Relaxed structures: amorphous SiO2/HfO2 with an oxide layer of 50% Li and 50% Rb

Each slab has the added oxide between SiO2 below and HfO2 above. Learned potentials melted, quenched and relaxed it. DFT then relaxed only its middle, for up to 12 steps.

A slab (Hf24Li4O100Rb4Si24), relaxed in r2SCAN:
156
Lattice="10.5 0 0 0 10.5 0 0 0 29" pbc="T T F"
O 2.996 5.014 5.362
O 5.246 6.572 5.702
O 5.366 3.873 5.763
Si 4.455 5.193 6.064
O 0.257 4.085 6.326
O 7.318 8.254 6.297
Si 1.819 4.564 6.429
O 7.016 1.911 6.501
O 10.146 8.079 6.651
Si 5.887 7.631 6.787
O 3.101 0.407 6.883
Si 5.922 2.995 7.022
O 2.465 3.141 6.95
O 4.772 8.794 7.04
O 1.563 6.036 7.093
Si 8.675 8.676 7.135
O 8.685 10.321 7.184
Si 8.118 1.306 7.535
Si 0.922 7.451 7.532
O 2.119 8.527 7.469
Si 3.167 1.871 7.631
O 9.255 2.443 7.646
Si 3.418 9.474 7.616
O 4.248 5.209 7.722
O 4.739 2.2 7.779
Si 10.026 3.853 7.779
O 6.521 4.073 8.114
O 9.201 5.213 8.18
O 6.17 6.789 8.16
Si 5.619 5.339 8.633
O 8.483 7.932 8.56
O 7.323 1.287 8.95
O 0.644 3.569 8.933
O 0.328 7.123 9.025
O 2.486 1.594 9.086
Si 9.276 6.598 9.079
O 3.622 9.763 9.218
O 9.55 0.286 10.036
O 5.267 5.224 10.145
Si 2.917 0.427 10.161
Si 7.908 0.355 10.225
O 8.55 6.69 10.536
O 7.361 9.314 10.488
Si 0.698 3.706 10.564
O 1.526 10.323 10.837
O 0.701 2.209 11.121
O 9.792 4.391 11.064
O 2.037 4.492 11.076
Si 0.174 0.694 11.155
Si 7.633 7.884 11.275
O 3.915 0.827 11.353
Rb 2.242 7.537 11.444
O 7.641 1.223 11.54
Si 5.801 5.516 11.634
O 6.229 7.107 11.651
O 7.114 4.61 11.893
Si 8.691 4.452 12.299
Si 2.922 4.429 12.515
O 4.435 5.197 12.452
O 9.94 0.588 12.607
O 8.424 8.216 12.638
Si 4.181 1.568 12.827
O 3.188 2.86 12.779
Si 8.509 1.393 12.904
O 5.679 2.052 13.145
O 8.814 3.006 13.068
O 9.043 5.704 13.237
O 0.463 7.671 13.374
O 2.135 5.171 13.649
Si 9.46 7.28 13.563
O 3.97 0.573 14.102
O 7.851 0.712 14.197
Li 1.414 6.643 14.728
Hf 5.893 0.947 14.933
Li 1.015 4.267 14.864
Li 7.858 9.289 14.973
O 8.879 7.667 15.076
Rb 1.297 10.417 15.389
Rb 4.248 4.304 15.469
O 10.443 5.665 15.646
O 1.366 2.745 15.74
Rb 8.928 3.175 15.927
O 6.274 9.738 15.931
O 6.225 2.386 16.156
Si 9.271 6.56 16.284
O 2.3 7.033 16.42
Li 3.857 7.884 16.387
O 7.856 5.894 16.727
O 10.212 1.325 17.634
Hf 1.395 2.572 17.638
O 2.686 4.38 17.649
O 10.027 7.288 17.562
O 2.424 0.887 17.71
Hf 1.406 5.975 17.791
O 5.034 7.771 17.8
O 4.989 0.799 17.941
O 0.086 4.346 17.932
O 5.511 4.426 18.009
Hf 6.192 9.623 18.02
Hf 6.295 2.411 18.228
Hf 6.517 6.247 18.313
O 7.489 0.584 18.522
O 7.552 8.186 18.482
O 8.087 3.029 18.82
Hf 3.5 0.783 19.348
Hf 9.324 1.002 19.288
O 2.713 6.234 19.342
Hf 3.852 4.35 19.379
Hf 9.266 7.749 19.449
O 2.699 2.685 19.537
Hf 9.403 4.364 19.507
O 8.027 5.928 19.541
O 2.65 9.436 19.515
Hf 3.828 7.916 19.562
O 9.994 9.609 19.782
O 5.225 2.649 19.905
O 0.066 6.176 19.892
O 5.237 6.154 19.95
O 5.259 9.517 19.881
O 10.418 2.609 19.996
O 4.013 0.875 21.585
O 9.264 0.875 21.575
O 4.014 4.353 21.584
O 9.265 4.352 21.576
O 4.026 7.863 21.58
O 9.277 7.863 21.571
O 1.294 0.865 21.781
O 6.542 0.865 21.78
O 1.294 4.358 21.782
O 6.543 4.358 21.78
O 1.304 7.862 21.771
O 6.553 7.863 21.768
Hf 0.177 2.611 22.064
Hf 5.426 2.612 22.071
Hf 0.19 6.11 22.058
Hf 5.438 6.111 22.062
Hf 0.19 9.612 22.056
Hf 5.437 9.613 22.064
Hf 2.768 0.863 23.172
Hf 8.021 0.864 23.163
Hf 2.769 4.358 23.171
Hf 8.021 4.358 23.164
Hf 2.775 7.86 23.165
Hf 8.027 7.861 23.156
O 9.314 2.613 23.544
O 4.072 6.111 23.535
O 9.322 6.11 23.526
O 4.071 9.614 23.536
O 9.322 9.615 23.525
O 1.62 2.611 23.594
O 4.064 2.614 23.553
O 6.872 2.613 23.593
O 1.631 6.114 23.589
O 6.882 6.116 23.584
O 1.63 9.608 23.587
O 6.883 9.61 23.586

A slab (Hf24Li4O100Rb4Si24), relaxed in r2SCAN:
156
Lattice="10.5 0 0 0 10.5 0 0 0 29" pbc="T T F"
O 10.183 8.895 5.403
O 0.717 1.18 5.626
O 9.416 6.224 5.674
O 10.373 3.712 5.752
O 7.665 4.291 6.024
O 4.187 0.811 6.121
Si 0.645 10.102 6.098
O 5.076 3.48 6.166
Si 9.2 7.764 6.169
O 7.568 8.087 6.223
O 2.51 2.918 6.303
Si 9.216 4.729 6.328
O 2.205 9.547 6.254
Si 0.905 2.618 6.429
O 4.89 8.663 6.576
Si 3.995 2.358 6.695
O 5.842 6.102 6.733
Si 6.223 4.49 6.771
Si 3.746 9.859 6.794
Si 6.169 7.696 7.032
O 10.27 10.38 7.431
O 9.73 7.758 7.704
O 0.59 2.769 8.049
O 9.373 4.705 7.958
O 4.166 2.169 8.315
O 6.368 3.982 8.299
Si 9.988 9.17 8.445
O 3.679 10.112 8.414
O 6.127 0.39 8.596
O 6.428 7.874 8.655
Si 10.389 3.931 8.97
Si 4.596 0.791 9.077
O 3.538 7.589 9.106
O 0.977 9.071 9.065
O 8.571 9.499 9.122
O 0.95 4.988 9.497
Si 7.398 0.083 9.613
Si 5.099 7.371 9.617
Si 5.983 4.325 9.838
O 8.009 1.53 9.945
O 5.624 5.889 9.858
Si 2.184 8.249 9.889
O 9.797 3.218 10.269
O 4.735 3.658 10.574
O 4.579 0.886 10.667
O 7.333 4.015 10.698
O 1.511 7.084 10.728
Si 8.387 2.784 10.909
O 6.792 10.039 11.021
Si 1.159 5.515 11.051
O 5.117 8.013 11.093
O 2.785 9.224 11.068
Rb 8.242 6.991 11.176
O 2.476 4.677 11.512
Si 5.62 0.382 11.842
Si 3.916 4.052 11.961
O 10.404 5.486 11.992
Si 3.973 8.679 12.051
Rb 1.302 1.679 12.245
O 8.646 2.434 12.447
O 6.277 1.527 12.69
O 4.72 5.34 12.682
O 4.724 9.903 12.77
O 3.826 2.846 12.943
O 3.446 7.639 13.15
Si 7.598 1.854 13.689
Si 3.988 6.239 13.804
Li 5.192 2.788 14.241
O 8.232 0.578 14.339
Rb 9.235 4.669 14.302
O 2.639 5.517 14.334
O 7.067 3.072 14.56
O 1.712 2.812 14.676
O 5.087 6.643 14.96
O 0.684 0.05 15.312
Si 2.177 4.232 15.276
Rb 0.927 7.82 15.369
Li 9.41 0.457 15.681
O 3.816 0.337 15.922
Hf 2.018 1.192 15.938
O 3.562 3.965 16.116
O 0.879 4.811 16.076
Si 4.961 7.28 16.452
O 3.503 7.94 16.652
O 5.941 8.452 17.054
O 1.586 2.475 17.489
O 5.349 6.057 17.534
O 9.011 8.342 17.632
Hf 4.055 9.805 17.573
O 9.024 0.449 17.727
O 9.194 3.095 17.772
O 9.183 5.589 17.84
O 2.139 10.448 17.833
O 5.81 0.395 17.877
O 5.844 3.322 17.887
Hf 0.37 4.289 17.988
Hf 4.09 4.367 17.959
Hf 7.537 9.651 18.087
O 2.269 5.303 18.21
Li 0.205 9.684 18.153
Hf 7.602 4.209 18.288
O 0.668 8.024 19.019
Hf 2.064 1.416 19.244
Hf 9.293 7.107 19.164
O 3.965 8.153 19.227
Hf 5.661 1.749 19.337
Hf 9.274 1.673 19.317
O 3.697 2.884 19.272
Hf 2.247 6.968 19.375
Hf 5.669 7.077 19.434
O 7.352 8.182 19.522
O 0.564 2.949 19.626
O 3.973 0.418 19.717
O 7.526 2.857 19.698
O 7.298 5.615 19.715
O 0.369 0.365 19.823
O 7.48 0.363 19.811
O 0.433 5.615 19.814
O 4.122 5.587 19.843
Li 2.175 4.011 19.916
O 2.199 1.563 21.456
O 5.698 1.56 21.457
O 9.205 1.565 21.458
O 2.197 6.813 21.455
O 5.702 6.809 21.453
O 9.209 6.815 21.456
O 5.698 4.283 21.65
O 9.199 4.286 21.649
O 2.196 4.285 21.653
O 2.2 9.536 21.656
O 5.699 9.533 21.65
O 9.201 9.536 21.655
Hf 3.948 0.149 21.941
Hf 7.448 0.147 21.942
Hf 0.45 0.151 21.942
Hf 0.448 5.402 21.939
Hf 3.946 5.397 21.935
Hf 7.447 5.398 21.937
Hf 2.195 2.812 23.042
Hf 5.696 2.811 23.041
Hf 9.198 2.814 23.042
Hf 2.199 8.061 23.042
Hf 5.699 8.059 23.039
Hf 9.202 8.063 23.044
O 0.449 1.521 23.415
O 3.947 1.516 23.415
O 7.444 1.516 23.413
O 0.449 6.769 23.415
O 3.95 6.764 23.408
O 7.45 6.766 23.408
O 0.445 3.963 23.468
O 3.947 3.957 23.463
O 7.447 3.958 23.464
O 0.451 9.211 23.472
O 3.951 9.206 23.466
O 7.447 9.208 23.467

A slab (Hf24Li4O100Rb4Si24), relaxed in r2SCAN:
156
Lattice="10.5 0 0 0 10.5 0 0 0 29" pbc="T T F"
O 1.71 0.561 5.448
O 2.025 3.406 5.576
O 2.77 6.049 5.838
O 9.518 6.581 5.828
O 8.828 3.955 5.887
O 10.242 9.147 5.922
O 4.935 7.755 5.951
O 2.35 8.626 5.956
Si 1.447 2 6.169
O 10.325 1.927 6.292
Si 1.227 9.735 6.291
O 7.623 1.511 6.397
Si 3.375 7.465 6.406
O 7.717 8.217 6.503
Si 2.111 4.739 6.552
Si 9.323 7.994 6.61
Si 8.882 2.516 6.664
Si 9.522 5.212 6.67
Si 6.15 8.318 6.922
O 5.924 9.937 7.015
O 0.576 4.932 7.05
Si 6.875 0.625 7.563
O 2.175 1.933 7.626
O 3.033 4.495 7.847
O 1.116 10.161 7.881
O 8.635 5.38 8.038
O 3.365 7.484 8.032
O 9.944 7.774 8.116
O 8.842 2.826 8.262
O 5.944 7.46 8.302
O 8.086 10.448 8.408
O 5.98 1.523 8.555
Si 1.67 0.915 8.779
Si 8.258 4.146 9.013
Si 4.543 7.228 9.121
O 6.67 3.954 9.237
Li 7.457 6.618 9.226
Si 3.364 4.421 9.413
O 2.796 0.298 9.749
Si 5.779 2.656 9.691
O 4.253 3.111 9.668
O 4.205 5.763 9.747
Si 10.157 8.111 9.688
O 0.76 1.86 9.764
O 9.919 9.684 10.005
Si 8.432 10.323 10.004
O 2.057 4.151 10.346
O 1.104 7.728 10.323
O 4.502 8.358 10.253
O 9.009 4.424 10.391
O 8.962 7.308 10.405
O 7.392 9.3 10.714
O 8.434 1.236 10.764
O 6.637 6.626 10.897
Si 1.344 2.819 10.968
O 6.106 2.185 11.191
Si 7.601 7.783 11.338
Si 2.673 0.327 11.373
O 2.355 1.856 11.823
Si 1.537 8.199 11.84
Si 4.449 8.623 11.868
O 1.486 9.835 11.901
Si 7.458 1.719 12.015
O 0.209 3.312 11.997
Si 9.294 4.108 11.951
O 4.035 10.236 11.98
O 3.046 7.792 12.283
O 8.145 3.142 12.545
O 9.384 5.446 12.834
O 8.308 7.87 12.826
O 5.675 8.376 12.813
O 0.494 7.557 12.884
O 7.296 0.679 13.159
Si 9.556 6.97 13.397
Rb 5.94 5.408 13.51
Li 7.134 9.389 13.803
Rb 4.843 0.618 14.484
O 4.829 3.278 14.931
Rb 9.485 1.533 14.962
O 9.519 7.089 14.972
Rb 2.042 7.478 15.641
O 7.438 9.449 15.933
O 7.153 1.59 16.223
O 7.232 4.71 16.191
Hf 5.972 3.157 16.392
O 10.426 9.559 16.427
Hf 8.906 8.339 16.482
Hf 7.221 0.297 17.732
O 5.157 1.522 17.835
O 8.96 6.689 17.793
O 2.289 9.216 17.847
O 9.245 1.208 17.926
O 5.666 6.771 17.88
O 2.058 1.239 18.037
Hf 7.21 5.487 18.006
O 2.09 6.335 18.033
O 5.601 4.123 18.199
Hf 0.452 10.418 18.194
O 8.48 9.202 18.403
O 5.668 9.534 18.355
Li 0.538 5.365 18.526
Hf 3.797 10.413 18.512
Li 3.758 5.329 18.561
O 0.334 3.587 19.069
O 8.01 4.052 19.178
Hf 2.099 7.667 19.425
Hf 9.128 2.498 19.499
Hf 5.293 2.665 19.541
O 3.531 3.682 19.543
Hf 5.413 7.783 19.533
O 0.351 8.924 19.505
Hf 1.929 2.565 19.577
Hf 9.199 7.677 19.602
O 7.197 1.385 19.743
O 3.733 8.996 19.887
O 0.311 1.152 20.05
O 0.273 6.471 20.047
O 3.875 6.518 20.047
O 7.291 6.784 19.978
O 3.81 1.206 20.067
O 2.035 2.413 21.674
O 5.535 2.42 21.68
O 9.029 2.417 21.669
O 2.044 7.661 21.67
O 5.55 7.668 21.674
O 9.034 7.663 21.665
O 2.04 5.134 21.87
O 5.539 5.14 21.877
O 9.039 5.134 21.866
O 2.042 10.386 21.862
O 5.54 10.39 21.869
O 9.037 10.389 21.859
Hf 0.288 1.001 22.148
Hf 3.79 1.004 22.16
Hf 7.288 1.008 22.154
Hf 0.289 6.247 22.152
Hf 3.79 6.252 22.159
Hf 7.292 6.256 22.156
Hf 9.04 8.917 23.248
Hf 2.036 3.663 23.262
Hf 5.537 3.67 23.266
Hf 9.036 3.664 23.258
Hf 2.042 8.915 23.253
Hf 5.545 8.918 23.258
O 0.281 2.367 23.623
O 3.783 2.37 23.636
O 7.288 2.375 23.632
O 0.29 7.62 23.618
O 3.795 7.621 23.629
O 7.3 7.624 23.631
O 0.287 4.811 23.686
O 3.784 4.813 23.69
O 7.289 4.818 23.687
O 0.291 10.061 23.673
O 3.79 10.061 23.682
O 7.293 10.068 23.68

A slab (Hf24Li4O100Rb4Si24), relaxed in r2SCAN:
156
Lattice="10.5 0 0 0 10.5 0 0 0 29" pbc="T T F"
O 8.546 9.016 5.36
O 9.991 1.163 5.557
O 8.214 6.169 5.589
O 1.482 3.083 5.985
O 9.409 3.753 6.002
Si 7.879 7.685 6.123
Si 9.007 10.452 6.111
O 6.736 4.058 6.186
O 7.59 0.715 6.328
Si 10.462 2.546 6.346
O 2.165 5.665 6.269
O 6.249 7.796 6.279
Si 8.198 4.75 6.432
O 4.088 3.887 6.606
O 3.49 7.952 6.572
Si 2.477 4.132 6.753
O 5.176 10.099 6.795
Si 4.969 8.501 7.016
Si 5.566 3.624 7.234
Si 2.273 7.023 7.167
O 0.841 7.789 7.216
Si 6.334 0.602 7.346
O 9.816 9.944 7.436
O 5.664 2.043 7.547
O 8.616 7.689 7.561
O 10.492 2.224 7.928
Si 10.016 8.405 7.937
O 8.33 4.993 8.049
O 2.137 4.033 8.338
O 5.89 4.426 8.633
O 4.992 8.235 8.605
O 6.987 0.029 8.711
O 2.608 6.528 8.692
Si 7.31 4.896 9.313
Si 0.077 1.8 9.486
Si 2.449 5.146 9.486
O 10.143 8.268 9.516
O 1.181 0.634 9.752
O 9.069 1.346 9.774
O 2.62 9.018 9.851
Si 7.74 0.502 10.05
Si 4.181 8.522 9.959
O 7.383 6.243 10.227
O 3.748 4.655 10.281
O 7.513 3.76 10.488
O 0.436 2.893 10.618
O 1.257 5.299 10.583
O 4.28 7.144 10.777
Si 1.749 10.031 10.798
O 6.686 1.343 10.886
Si 9.599 8.763 10.941
O 4.914 9.636 10.893
O 8.291 9.724 10.885
Si 6.757 2.798 11.604
Si 1.025 4.038 11.595
O 0.423 9.442 11.586
O 5.162 3.216 11.842
Si 3.936 4.255 11.843
Si 7.716 6.597 11.79
O 9.008 7.575 11.836
O 2.725 10.49 12.019
O 2.476 3.638 12.253
Si 4.748 7.072 12.318
O 6.377 7.275 12.431
Si 4.246 9.915 12.379
O 0.011 4.312 12.789
O 8.151 5.447 12.83
O 4.333 5.567 12.751
O 4.084 8.367 13.049
O 7.319 2.62 13.069
O 5.067 0.307 13.356
Li 5.231 2.135 13.621
Si 9.528 5.205 13.773
Rb 7.503 9.754 13.899
Li 7.253 4.058 14.19
O 10.267 6.563 14.207
Rb 10.416 1.929 14.582
O 4.392 3.027 14.917
O 8.961 4.293 14.944
O 2.467 5.75 15.407
Rb 3.363 0.26 15.564
Hf 0.993 6.988 15.771
Hf 3.342 4.103 16.126
O 0.856 8.951 16.204
O 1.881 2.526 16.297
Li 9.007 4.827 16.703
Rb 6.434 2.28 16.953
O 5.012 4.792 16.997
O 10.403 6.007 16.996
O 4.863 7.673 17.942
O 7.638 10.45 17.904
O 2.369 0.314 17.998
O 7.661 4.478 17.958
O 1.928 7.353 18.076
O 7.405 7.482 18.134
Hf 1.416 2.241 18.216
O 2.486 4.122 18.153
Hf 1.02 9.331 18.19
O 5.002 0.419 18.338
Hf 6.042 5.861 18.283
O 10.409 0.778 18.433
O 10.403 3.586 18.649
Hf 1.028 5.463 18.633
Hf 6.087 9.214 18.586
O 9.885 8.901 19.266
Hf 8.729 0.32 19.459
Hf 8.651 4.068 19.619
Hf 3.543 7.385 19.608
Hf 3.541 0.265 19.685
O 4.716 5.763 19.71
Hf 8.636 7.395 19.716
O 9.895 5.834 19.755
Li 3.484 4.309 19.933
O 2.43 2.03 20.005
O 7.937 2.17 19.954
O 2.173 9.194 20.015
O 4.73 9.066 20.09
O 7.373 5.704 20.161
O 2.165 5.868 20.209
O 7.459 9.201 20.173
O 3.42 0.44 21.788
O 8.672 0.443 21.796
O 3.419 3.944 21.789
O 8.669 3.946 21.796
O 3.421 7.443 21.788
O 8.672 7.442 21.795
O 0.893 0.448 21.987
O 6.145 0.45 21.987
O 0.891 3.947 21.985
O 6.144 3.949 21.988
O 0.894 7.446 21.986
O 6.145 7.449 21.989
Hf 2.007 2.198 22.272
Hf 7.259 2.198 22.279
Hf 2.008 5.697 22.273
Hf 7.259 5.698 22.281
Hf 2.009 9.197 22.273
Hf 7.26 9.198 22.28
Hf 4.671 0.446 23.373
Hf 9.924 0.447 23.38
Hf 4.672 3.947 23.373
Hf 9.924 3.947 23.379
Hf 4.672 7.447 23.374
Hf 9.924 7.446 23.378
O 3.377 2.195 23.743
O 3.379 5.699 23.744
O 3.379 9.195 23.746
O 0.57 2.198 23.8
O 5.818 2.197 23.801
O 8.629 2.199 23.752
O 0.572 5.696 23.799
O 5.819 5.697 23.802
O 8.629 5.699 23.755
O 0.571 9.198 23.799
O 5.819 9.2 23.8
O 8.63 9.194 23.753

A slab (Hf24Li4O100Rb4Si24), relaxed in r2SCAN:
156
Lattice="10.5 0 0 0 10.5 0 0 0 29" pbc="T T F"
O 1.194 2.421 5.431
O 9.444 0.815 5.79
O 1.853 4.984 5.813
O 3.773 2.955 5.856
O 1.628 7.661 5.909
Si 2.246 3.444 6.149
O 3.962 6.274 6.135
O 5.391 8.342 6.065
O 7.312 9.922 6.089
O 5.031 0.62 6.205
O 1.341 10.381 6.21
Si 0.433 1.247 6.253
O 9.752 8.802 6.379
Si 2.404 6.354 6.503
O 6.418 5.698 6.636
Si 0.856 8.887 6.647
Si 8.786 10.09 6.642
Si 5.823 9.786 6.678
Si 4.861 2.137 6.763
O 6.269 3.005 6.775
Si 5.295 6.881 6.778
Si 6.443 4.4 7.628
O 2.088 3.343 7.747
O 0.125 1.775 7.756
O 2.34 6.485 8.133
O 1.108 8.76 8.245
O 4.353 1.982 8.314
O 5.719 9.681 8.307
O 8.699 10.322 8.258
O 5.27 7.155 8.38
O 5.158 4.375 8.623
Si 0.986 2.712 8.736
O 7.704 4.504 8.659
Si 1.553 7.498 9.146
Si 5.941 8.342 9.236
O 0.121 3.906 9.383
Si 4.574 3.083 9.492
O 0.166 6.76 9.519
O 7.519 8.473 9.703
Si 8.141 10.005 9.721
O 1.246 1.568 9.873
Si 0.18 5.289 10.218
O 3.199 2.889 10.338
Si 7.974 4.359 10.287
O 3.419 0.049 10.406
O 7.058 0.55 10.439
O 2.438 8.062 10.36
O 5.06 8.487 10.572
Si 2.578 1.399 10.75
O 8.343 2.821 10.697
O 9.316 0.067 10.763
O 5.539 2.937 10.823
O 9.191 5.268 10.873
O 1.538 5.298 11.027
O 6.74 5.069 11.116
Si 3.593 9.025 11.058
Si 8.29 1.311 11.277
Si 5.624 4.175 11.927
O 2.364 1.268 12.327
O 4.212 4.875 12.383
Rb 0.586 8.703 12.569
O 3.466 8.976 12.625
O 8.296 1.357 12.883
Hf 1.99 4.88 12.913
Rb 5.379 0.673 13.235
O 1.001 3.237 13.21
Rb 8.234 6.75 13.242
O 6.198 3.821 13.39
Si 1.5 1.765 13.639
O 0.648 6.089 13.602
O 0.234 0.743 13.743
O 8.731 9.467 13.991
Si 9.137 0.492 14.061
Li 3.361 8.633 14.403
Hf 4.859 4.909 14.603
O 2.899 5.147 14.707
O 2.51 1.728 14.862
O 6.034 6.396 15.216
O 8.824 1.201 15.487
O 2.429 7.656 15.625
Hf 0.975 6.092 15.659
Li 8.438 8.687 15.705
O 4.945 0.543 15.901
O 4.942 3.566 15.932
Rb 8.062 3.91 15.928
O 9.812 7.192 15.981
O 0.495 4.271 16.294
Hf 3.797 2.038 16.451
Si 6.16 6.968 16.785
O 6.527 8.55 16.756
Si 8.91 0.757 17.099
O 9.196 9.671 17.175
O 4.685 6.619 17.439
O 7.21 6.024 17.57
Hf 2.819 7.743 17.578
Hf 5.812 10.379 17.623
O 7.449 1.142 17.675
O 1.242 6.477 17.703
O 10.102 1.579 17.802
O 2.199 2.194 17.762
Hf 10.2 7.987 17.835
O 4.006 9.396 17.871
Hf 0.364 3.432 18.102
O 1.356 9.036 18.176
Li 1.28 0.42 18.297
O 4.698 1.744 18.253
O 9.172 4.256 18.634
Li 6.404 2.55 18.937
O 3.847 4.2 19.147
O 9.286 7.226 19.323
Hf 8.039 5.685 19.441
Hf 4.855 5.81 19.468
Hf 3.124 2.428 19.585
O 3.46 7.423 19.64
O 5.698 10.353 19.65
O 1.376 3.539 19.845
O 6.471 4.271 19.831
O 2.494 0.42 19.933
O 6.431 7.054 19.932
Hf 3.847 9.457 19.879
O 5.007 2.098 21.531
O 10.257 2.099 21.529
O 5.006 5.601 21.53
O 10.256 5.601 21.528
O 5.005 9.098 21.528
O 10.256 9.101 21.528
O 2.285 2.092 21.725
O 7.534 2.093 21.726
O 2.284 5.591 21.725
O 7.535 5.591 21.727
O 2.284 9.092 21.725
O 7.534 9.092 21.724
Hf 1.171 0.342 22.014
Hf 6.421 0.341 22.013
Hf 1.172 3.842 22.013
Hf 6.422 3.843 22.015
Hf 1.172 7.342 22.011
Hf 6.422 7.342 22.013
Hf 3.757 2.091 23.115
Hf 9.008 2.092 23.115
Hf 3.757 5.591 23.114
Hf 9.008 5.592 23.113
Hf 3.757 9.09 23.113
Hf 9.007 9.092 23.114
O 2.612 0.341 23.539
O 5.053 0.344 23.485
O 7.862 0.342 23.538
O 10.303 0.347 23.487
O 2.611 3.841 23.54
O 5.052 3.846 23.486
O 7.862 3.842 23.542
O 10.303 3.847 23.483
O 2.612 7.34 23.537
O 5.053 7.346 23.486
O 7.863 7.342 23.539
O 10.303 7.347 23.484

A slab (Hf24Li4O100Rb4Si24), relaxed in r2SCAN:
156
Lattice="10.5 0 0 0 10.5 0 0 0 28" pbc="T T F"
O 4.05 3.231 5.198
O 6.595 4.036 5.271
O 1.349 4.02 5.451
O 7.47 6.649 5.462
O 6.12 1.372 5.608
O 5.039 7.69 5.617
O 3.249 5.728 5.681
Si 5.555 2.891 5.783
O 6.96 9.418 5.818
Si 2.902 4.169 5.931
O 9.084 4.483 5.87
Si 7.578 5.099 6.035
Si 6.583 7.89 6.098
O 8.576 0.774 6.29
Si 0.034 3.964 6.435
Si 3.808 7.034 6.445
Si 7.029 0.372 6.544
O 2.605 8.134 6.555
O 0.008 2.388 6.823
O 0.534 10.145 6.787
Si 9.966 0.881 7.1
O 5.448 2.96 7.389
Si 1.488 8.949 7.441
O 2.979 3.756 7.522
O 0.316 5.029 7.627
O 6.995 5.216 7.571
O 6.71 7.757 7.722
O 4.504 6.445 7.819
O 0.514 7.755 7.997
O 6.599 0.377 8.169
Si 4.164 3.02 8.347
Si 6.077 6.374 8.289
O 2.411 9.719 8.527
O 9.461 0.794 8.629
Si 0.559 6.25 8.638
O 3.743 1.508 8.755
O 1.191 1.576 9.223
Si 2.506 0.65 9.305
O 2.006 6.421 9.427
Li 8.149 3.477 9.546
Si 6.55 9.972 9.583
O 4.568 3.774 9.741
O 9.945 6.032 9.787
Si 10.2 1.439 9.909
O 6.168 6.263 9.861
O 5.466 8.764 9.913
O 8.028 9.386 9.922
O 9.693 2.841 10.388
O 6.198 0.557 10.714
Si 5.456 7.377 10.842
O 2.651 0.579 10.887
O 7.038 3.7 10.926
Si 2.339 7.091 10.911
O 10.061 0.265 11.073
O 3.921 6.852 11.097
Rb 2.049 3.617 11.2
Si 5.468 3.639 11.177
Si 9.016 9.474 11.198
O 9.905 8.152 11.286
Si 10.047 6.541 11.354
O 2.231 8.639 11.369
O 1.151 6.331 11.787
O 4.792 2.287 11.866
Li 8.941 3.663 11.976
Si 5.392 0.81 12.092
Si 2.678 10.026 12.106
O 8.933 5.796 12.2
O 6.302 7.347 12.182
O 5.213 4.766 12.322
O 4.291 10.142 12.484
O 8.257 9.647 12.587
Hf 7.01 5.487 12.968
Li 0.009 0.604 13.118
O 6.4 0.861 13.348
O 1.766 10.4 13.347
O 10.378 3.581 13.404
O 7.733 3.676 13.639
O 2.524 2.94 13.745
Si 7.627 10.415 13.885
O 8.847 0.937 14.294
Si 1.249 3.655 14.346
Rb 4.579 7.841 14.387
Li 2.398 1.239 14.595
Hf 9.039 2.901 14.827
O 6.702 5.928 14.833
Rb 5.063 3.11 14.948
O 7.006 9.337 14.883
O 1.42 5.09 15.069
O 0.609 2.556 15.453
Rb 1.133 9.062 15.9
O 8.539 4.025 16.457
O 2.713 0.842 16.627
O 3.138 7.199 16.609
O 8.357 7.576 16.745
Hf 7.194 5.794 16.815
O 7.854 0.368 16.865
O 3.091 3.798 16.875
Hf 6.944 9.115 16.929
Hf 1.921 5.617 16.981
Hf 1.589 2.409 17.3
O 5.022 9.537 17.4
O 5.801 4.595 17.488
O 0.473 6.82 17.503
O 5.934 7.238 17.519
O 10.288 1.874 17.902
O 0.692 4.211 17.95
O 5.153 1.948 18.17
O 10.328 9.445 18.191
Hf 3.88 0.441 18.264
Hf 4.085 7.6 18.281
Hf 9.005 0.442 18.431
Hf 4.373 3.717 18.446
Hf 9.28 3.765 18.396
Hf 9.506 7.67 18.411
O 8.34 5.633 18.704
O 3.156 5.725 18.792
O 7.84 9.143 18.887
O 2.945 9.166 18.916
O 2.694 2.161 18.967
O 8.064 2.266 18.984
O 4.043 0.436 20.546
O 9.292 0.437 20.539
O 4.041 3.932 20.546
O 9.29 3.934 20.541
O 4.038 7.43 20.54
O 9.288 7.432 20.535
O 1.513 0.435 20.74
O 6.761 0.431 20.736
O 1.511 3.933 20.74
O 6.76 3.931 20.739
O 1.507 7.433 20.729
O 6.758 7.432 20.729
Hf 2.627 2.185 21.03
Hf 7.876 2.182 21.023
Hf 2.624 5.685 21.024
Hf 7.874 5.683 21.018
Hf 2.624 9.182 21.021
Hf 7.874 9.182 21.016
Hf 0.038 0.432 22.127
Hf 5.289 0.429 22.131
Hf 0.036 3.933 22.129
Hf 5.288 3.931 22.131
Hf 0.035 7.432 22.121
Hf 5.288 7.43 22.124
O 3.99 2.185 22.51
O 9.239 2.185 22.501
O 1.18 5.685 22.548
O 3.989 5.685 22.501
O 6.433 5.683 22.546
O 9.237 5.688 22.497
O 1.182 9.18 22.546
O 3.991 9.181 22.496
O 6.434 9.178 22.546
O 9.24 9.184 22.491
O 1.181 2.183 22.554
O 6.433 2.179 22.55
